Relaxed structures: P-3m1 HfS2(0001) on F-43m InAs(100)

10 cells of HfS2(0001) on 6 of InAs(100), with [1-100] along [001]; the film is strained by +0.6% and −3.2% in the plane and +1.0% along its normal. The learned potential PET-MAD placed the film on the substrate, for up to three pairs of terminations. DFT then relaxed up to 6 Å on each side of the interface, with the rest of the substrate held and the rest of the film rigid, and the same atoms of each slab alone.

The strained slab of P-3m1 HfS2(0001) alone (40 Hf and 80 S atoms), relaxed in r2SCAN+rVV10:
120
Lattice="4.3047 4.3047 0 -12.914 12.914 0 0 0 34.56" pbc="T T F"
S 1.8 2.377 6.932
S -0.783 4.958 6.932
S 2.66 5.821 6.932
S -3.366 7.542 6.929
S 0.078 8.404 6.931
S -5.949 10.125 6.93
S -2.505 10.988 6.93
S -8.532 12.708 6.933
S -5.088 13.57 6.932
S -7.671 16.152 6.932
Hf 0.353 0.924 8.391
Hf -2.23 3.507 8.392
Hf 1.213 4.369 8.39
Hf -4.813 6.09 8.389
Hf -1.369 6.952 8.387
Hf -7.397 8.673 8.39
Hf -3.951 9.534 8.386
Hf -9.98 11.255 8.391
Hf -6.536 12.115 8.388
Hf -9.118 14.699 8.391
S -0.237 2.925 9.845
S 3.206 3.786 9.845
S -2.821 5.508 9.844
S 0.623 6.369 9.845
S -5.402 8.09 9.843
S -1.959 8.951 9.845
S -7.985 10.673 9.845
S -4.542 11.533 9.844
S -10.568 13.255 9.846
S -7.125 14.116 9.845
S 1.74 2.325 12.846
S -0.843 4.908 12.846
S 2.601 5.769 12.846
S -3.426 7.491 12.846
S 0.018 8.352 12.846
S -6.009 10.073 12.846
S -2.565 10.934 12.846
S -8.591 12.656 12.846
S -5.148 13.517 12.846
S -7.731 16.1 12.846
Hf 0.294 0.88 14.304
Hf -2.289 3.463 14.304
Hf 1.155 4.324 14.304
Hf -4.872 6.046 14.304
Hf -1.428 6.907 14.304
Hf -7.455 8.629 14.304
Hf -4.011 9.49 14.304
Hf -10.037 11.211 14.304
Hf -6.594 12.072 14.304
Hf -9.177 14.655 14.304
S -0.294 2.878 15.762
S 3.15 3.739 15.762
S -2.877 5.461 15.762
S 0.567 6.322 15.762
S -5.46 8.044 15.762
S -2.016 8.905 15.762
S -8.043 10.627 15.762
S -4.599 11.488 15.762
S -10.625 13.209 15.762
S -7.182 14.07 15.762
S 1.74 2.325 18.792
S -0.843 4.908 18.792
S 2.601 5.769 18.792
S -3.426 7.491 18.792
S 0.018 8.352 18.792
S -6.009 10.073 18.792
S -2.565 10.934 18.792
S -8.591 12.656 18.792
S -5.148 13.517 18.792
S -7.731 16.1 18.792
Hf 0.294 0.88 20.25
Hf -2.289 3.463 20.25
Hf 1.155 4.324 20.25
Hf -4.872 6.046 20.25
Hf -1.428 6.907 20.25
Hf -7.455 8.629 20.25
Hf -4.011 9.49 20.25
Hf -10.037 11.211 20.25
Hf -6.594 12.072 20.25
Hf -9.177 14.655 20.25
S -0.294 2.878 21.708
S 3.15 3.739 21.708
S -2.877 5.461 21.708
S 0.567 6.322 21.708
S -5.46 8.044 21.708
S -2.016 8.905 21.708
S -8.043 10.627 21.708
S -4.599 11.488 21.708
S -10.625 13.209 21.708
S -7.182 14.07 21.708
S 1.702 2.287 24.717
S -0.881 4.87 24.717
S 2.563 5.731 24.717
S -3.464 7.452 24.717
S -0.02 8.313 24.717
S -6.047 10.035 24.717
S -2.603 10.896 24.717
S -8.63 12.618 24.717
S -5.186 13.479 24.717
S -7.769 16.062 24.717
Hf 0.252 0.835 26.172
Hf -2.331 3.417 26.172
Hf 1.113 4.278 26.172
Hf -4.914 6 26.172
Hf -1.47 6.861 26.172
Hf -7.496 8.583 26.172
Hf -4.053 9.444 26.172
Hf -10.079 11.166 26.172
Hf -6.635 12.027 26.172
Hf -9.218 14.61 26.172
S -0.335 2.836 27.631
S 3.109 3.697 27.631
S -2.917 5.418 27.631
S 0.526 6.279 27.631
S -5.5 8.001 27.631
S -2.057 8.862 27.631
S -8.083 10.584 27.631
S -4.639 11.445 27.631
S -10.666 13.167 27.631
S -7.222 14.028 27.631

The interface (48 As, 40 Hf, 48 In and 80 S atoms), relaxed in r2SCAN+rVV10:
216
Lattice="4.3047 4.3047 0 -12.914 12.914 0 0 0 60.48" pbc="T T F"
As 2.148 4.309 6.788
As -2.156 8.614 6.788
As -6.461 12.918 6.788
In 2.151 2.656 8.704
In 2.152 5.948 8.718
In -2.154 6.961 8.704
In -2.152 10.253 8.718
In -6.458 11.265 8.704
In -6.457 14.557 8.718
As 0.004 2.158 10.158
As -4.301 6.463 10.158
As -0.005 6.462 10.157
As -8.605 10.767 10.158
As -4.31 10.766 10.157
As -8.615 15.071 10.157
In -4.281 4.311 11.706
In -0.024 4.31 11.705
In -8.585 8.616 11.706
In -4.329 8.615 11.705
In -12.89 12.92 11.706
In -8.634 12.92 11.705
As -2.152 4.305 13.218
As 2.152 4.305 13.218
As -6.457 8.609 13.218
As -2.152 8.609 13.218
As -10.762 12.914 13.218
As -6.457 12.914 13.218
In -2.152 2.152 14.74
In 2.152 2.152 14.74
In -6.457 6.457 14.74
In -2.152 6.457 14.74
In -10.762 10.762 14.74
In -6.457 10.762 14.74
As 0 2.152 16.262
As -4.305 6.457 16.262
As 0 6.457 16.262
As -8.609 10.762 16.262
As -4.305 10.762 16.262
As -8.609 15.066 16.262
In 0 0 17.783
In -4.305 4.305 17.783
In 0 4.305 17.783
In -8.609 8.609 17.783
In -4.305 8.609 17.783
In -8.609 12.914 17.783
As -2.152 4.305 19.305
As 2.152 4.305 19.305
As -6.457 8.609 19.305
As -2.152 8.609 19.305
As -10.762 12.914 19.305
As -6.457 12.914 19.305
In -2.152 2.152 20.827
In 2.152 2.152 20.827
In -6.457 6.457 20.827
In -2.152 6.457 20.827
In -10.762 10.762 20.827
In -6.457 10.762 20.827
As 0 2.152 22.349
As -4.305 6.457 22.349
As 0 6.457 22.349
As -8.609 10.762 22.349
As -4.305 10.762 22.349
As -8.609 15.066 22.349
In 0 0 23.871
In -4.305 4.305 23.871
In 0 4.305 23.871
In -8.609 8.609 23.871
In -4.305 8.609 23.871
In -8.609 12.914 23.871
As -2.152 4.305 25.393
As 2.152 4.305 25.393
As -6.457 8.609 25.393
As -2.152 8.609 25.393
As -10.762 12.914 25.393
As -6.457 12.914 25.393
In -2.07 2.144 26.926
In -2.256 6.449 26.876
In -6.276 10.75 26.87
In -10.739 15.069 26.92
In -6.62 15.067 26.911
In -6.445 6.457 26.975
As -0.048 6.462 28.338
As -8.588 10.914 28.265
As 0.08 2.2 28.492
As -4.299 6.67 28.545
As -4.271 10.369 28.495
As -8.672 15.452 28.509
In -3.944 4.384 29.619
In -5.199 12.46 29.743
In -7.85 13.344 29.799
In -0.035 4.413 29.964
In -12.036 13.162 30.25
As -7.715 9.914 30.403
In -5.123 8.524 30.553
As -9.599 11.558 30.606
As -2.099 3.124 30.988
S 1.087 4.615 33.047
S -1.443 7.214 33.042
S 0.269 1.196 33.098
S -4.893 6.396 33.06
S -4.058 9.827 33.1
S -9.19 14.941 33.088
S -2.308 3.782 33.159
S -7.476 8.96 33.186
S -10.045 11.528 33.184
S -6.623 12.38 33.16
Hf 3.121 4.046 34.532
Hf -2.024 9.231 34.52
Hf -0.284 3.154 34.644
Hf -2.94 5.856 34.58
Hf 0.492 6.595 34.603
Hf -4.62 11.802 34.629
Hf -10.655 13.541 34.629
Hf -7.222 14.375 34.632
Hf -5.478 8.367 34.651
Hf -8.046 10.938 34.693
S -0.95 5.164 36.021
S 2.511 6.02 36.015
S -3.46 7.787 36.047
S -0.051 8.628 35.99
S -2.607 11.182 36.044
S -7.83 16.389 36.035
S 1.69 2.614 36.063
S -6.045 10.344 36.111
S -8.673 12.952 36.094
S -5.224 13.789 36.087
S 0.21 1.132 39.039
S -2.373 3.715 39.039
S 1.071 4.576 39.039
S -4.956 6.298 39.039
S -1.512 7.159 39.039
S -7.539 8.881 39.039
S -4.095 9.742 39.039
S -10.121 11.463 39.039
S -6.678 12.324 39.039
S -9.261 14.907 39.039
Hf -0.375 3.131 40.497
Hf 3.068 3.992 40.497
Hf -2.958 5.714 40.497
Hf 0.485 6.575 40.497
Hf -5.541 8.297 40.497
Hf -2.097 9.158 40.497
Hf -8.124 10.88 40.497
Hf -4.68 11.741 40.497
Hf -10.707 13.463 40.497
Hf -7.263 14.323 40.497
S 1.619 2.546 41.955
S -0.963 5.129 41.955
S 2.48 5.99 41.955
S -3.546 7.712 41.955
S -0.102 8.573 41.955
S -6.129 10.295 41.955
S -2.685 11.156 41.955
S -8.712 12.877 41.955
S -5.268 13.739 41.955
S -7.851 16.321 41.955
S 0.21 1.132 44.985
S -2.373 3.715 44.985
S 1.071 4.576 44.985
S -4.956 6.298 44.985
S -1.512 7.159 44.985
S -7.539 8.881 44.985
S -4.095 9.742 44.985
S -10.121 11.463 44.985
S -6.678 12.324 44.985
S -9.261 14.907 44.985
Hf -0.375 3.131 46.444
Hf 3.068 3.992 46.444
Hf -2.958 5.714 46.444
Hf 0.485 6.575 46.444
Hf -5.541 8.297 46.444
Hf -2.097 9.158 46.444
Hf -8.124 10.88 46.444
Hf -4.68 11.741 46.444
Hf -10.707 13.463 46.444
Hf -7.263 14.323 46.444
S 1.619 2.546 47.902
S -0.963 5.129 47.902
S 2.48 5.99 47.902
S -3.546 7.712 47.902
S -0.102 8.573 47.902
S -6.129 10.295 47.902
S -2.685 11.156 47.902
S -8.712 12.877 47.902
S -5.268 13.739 47.902
S -7.851 16.321 47.902
S 0.172 1.094 50.91
S -2.411 3.677 50.91
S 1.033 4.538 50.91
S -4.994 6.26 50.91
S -1.55 7.121 50.91
S -7.577 8.843 50.91
S -4.133 9.704 50.91
S -10.159 11.425 50.91
S -6.716 12.286 50.91
S -9.299 14.869 50.91
Hf -0.417 3.086 52.366
Hf 3.027 3.947 52.366
Hf -3 5.668 52.366
Hf 0.444 6.529 52.366
Hf -5.583 8.251 52.366
Hf -2.139 9.112 52.366
Hf -8.165 10.834 52.366
Hf -4.722 11.695 52.366
Hf -10.748 13.417 52.366
Hf -7.305 14.278 52.366
S 1.579 2.504 53.824
S -1.004 5.087 53.824
S 2.44 5.948 53.824
S -3.587 7.67 53.824
S -0.143 8.53 53.824
S -6.169 10.252 53.824
S -2.726 11.113 53.824
S -8.752 12.835 53.824
S -5.308 13.696 53.824
S -7.891 16.279 53.824
